Relaxed surfaces of Ga4Al2O9 (C2/m)

Miller indices refer to the conventional cell with roughly a = 12.1 Å, b = 9.0 Å, c = 5.7 Å, beta = 103.8°. A slab's termination, or an adsorbate's site, needn't be the most stable one. Unless it was free, the lattice is the bulk crystal's, which may come from another functional.

A (100) slab with H added as an adsorbate (8 Al, 16 Ga, 1 H and 36 O atoms, net moment 0.3 μB), relaxed in RPBE with the first 39 atoms held:
61
Lattice="5.863 0 0 0 9.1467 0 0 0 24.1891" pbc="T T F"
O 0.23 0 5.846
O 2.687 0 5.821
O 0.216 2.97 5.79
O 2.707 2.971 5.771
O 0.216 6.176 5.79
O 2.707 6.176 5.771
Ga 1.466 4.573 6.042
Al 1.463 1.497 6.098
Al 1.463 7.65 6.098
Ga 4.384 0 6.698
Ga 4.389 3.013 6.655
Ga 4.389 6.134 6.655
O 4.38 4.573 7.709
O 4.371 1.522 7.818
O 4.371 7.625 7.818
O 1.489 1.517 7.933
O 1.489 7.63 7.933
O 1.494 4.573 7.979
Ga 1.441 0 9.012
Ga 1.462 3.03 9.013
Ga 1.462 6.117 9.013
Al 4.45 1.51 9.73
Ga 4.479 4.573 9.693
Al 4.45 7.636 9.73
O 5.638 0 9.843
O 5.663 2.991 9.837
O 5.663 6.156 9.837
O 3.118 0 9.912
O 3.097 3.003 9.96
O 3.097 6.144 9.96
O 4.278 1.57 11.729
O 4.278 7.577 11.729
O 1.738 4.573 11.846
O 4.257 4.573 11.777
O 1.713 1.583 11.852
O 1.713 7.564 11.852
Ga 2.897 0 11.996
Al 2.926 3.063 11.959
Al 2.926 6.084 11.959
Ga 0.052 1.538 12.685
Ga 0.07 4.581 12.666
Ga 0.044 7.63 12.69
O 0.022 0.009 13.777
O 0.056 3.066 13.76
O 5.853 6.103 13.781
O 3.045 3.048 13.854
O 2.995 6.077 13.858
O 3.008 9.127 14.025
Ga 3.072 1.578 15.045
Ga 3.035 4.552 14.984
Ga 2.781 7.546 14.987
Al 0.108 3.097 15.596
Al 0.066 5.964 15.599
Ga 0.182 0.173 15.758
O 1.406 1.714 15.945
O 4.724 4.532 15.884
O 1.331 4.575 15.852
O 4.719 1.682 15.971
O 1.16 7.48 15.965
O 4.392 7.255 16.111
H 4.171 7.268 17.059

A (100) slab (8 Al, 16 Ga and 36 O atoms), relaxed in RPBE with the first 39 atoms held:
60
Lattice="5.863 0 0 0 9.1467 0 0 0 24.1891" pbc="T T F"
O 0.23 0 5.846
O 2.687 0 5.821
O 0.216 2.97 5.79
O 2.707 2.971 5.771
O 0.216 6.176 5.79
O 2.707 6.176 5.771
Ga 1.466 4.573 6.042
Al 1.463 1.497 6.098
Al 1.463 7.65 6.098
Ga 4.384 0 6.698
Ga 4.389 3.013 6.655
Ga 4.389 6.134 6.655
O 4.38 4.573 7.709
O 4.371 1.522 7.818
O 4.371 7.625 7.818
O 1.489 1.517 7.933
O 1.489 7.63 7.933
O 1.494 4.573 7.979
Ga 1.441 0 9.012
Ga 1.462 3.03 9.013
Ga 1.462 6.117 9.013
Al 4.45 1.51 9.73
Ga 4.479 4.573 9.693
Al 4.45 7.636 9.73
O 5.638 0 9.843
O 5.663 2.991 9.837
O 5.663 6.156 9.837
O 3.118 0 9.912
O 3.097 3.003 9.96
O 3.097 6.144 9.96
O 4.278 1.57 11.729
O 4.278 7.577 11.729
O 1.738 4.573 11.846
O 4.257 4.573 11.777
O 1.713 1.583 11.852
O 1.713 7.564 11.852
Ga 2.897 0 11.996
Al 2.926 3.063 11.959
Al 2.926 6.084 11.959
Ga 0.051 1.543 12.676
Ga 0.072 4.573 12.678
Ga 0.051 7.603 12.677
O 0.016 0 13.711
O 0.022 3.056 13.756
O 0.022 6.09 13.757
O 3.003 3.051 13.872
O 3.003 6.095 13.872
O 2.994 0 13.981
Ga 2.983 1.56 15.035
Ga 2.988 4.573 14.992
Ga 2.982 7.586 15.035
Ga 0.042 -0.001 15.647
Al 0.046 3.076 15.592
Al 0.045 6.069 15.593
O 1.279 4.573 15.844
O 1.292 1.603 15.899
O 4.665 1.602 15.919
O 4.685 4.573 15.869
O 1.292 7.544 15.9
O 4.665 7.544 15.919
